Relaxed structures from a DFT study of the gas-phase insertion Al(CH3)2Cl + SiF2 → Al(SiF2CH3)(CH3)Cl

They can include metastable forms and fragments. Learned potentials proposed many of the starting structures.

A free molecule (1 Al, 2 C, 1 Cl, 2 F, 6 H and 1 Si atoms, singlet), relaxed in ωB97X-D3(BJ):
13
pbc="F F F"
Al 0.145 -1.158 -0.281
C 0.048 -2.119 -1.959
H -0.727 -2.903 -1.91
H 1.003 -2.631 -2.166
H -0.181 -1.463 -2.813
C -0.043 1.802 1.895
H 0.935 1.54 2.329
H -0.823 1.314 2.501
H -0.177 2.893 1.962
Si -0.141 1.236 0.137
F 0.969 2.042 -0.708
F -1.562 1.705 -0.461
Cl 0.552 -2.258 1.473

The reactants' complex (1 Al, 2 C, 1 Cl, 2 F, 6 H and 1 Si atoms, singlet), relaxed in ωB97X-D3(BJ):
13
pbc="F F F"
Al -0.18 -0.084 0.055
C 1.365 -0.229 1.212
H 1.071 -0.207 2.276
H 2.066 0.606 1.045
H 1.916 -1.17 1.047
C -1.648 -1.327 -0.177
H -2.24 -1.419 0.75
H -1.289 -2.339 -0.431
H -2.337 -1.006 -0.975
Cl -0.982 2.06 0.103
F 0.425 0.396 -1.651
Si 0.218 2.16 -1.977
F 1.616 2.558 -1.279
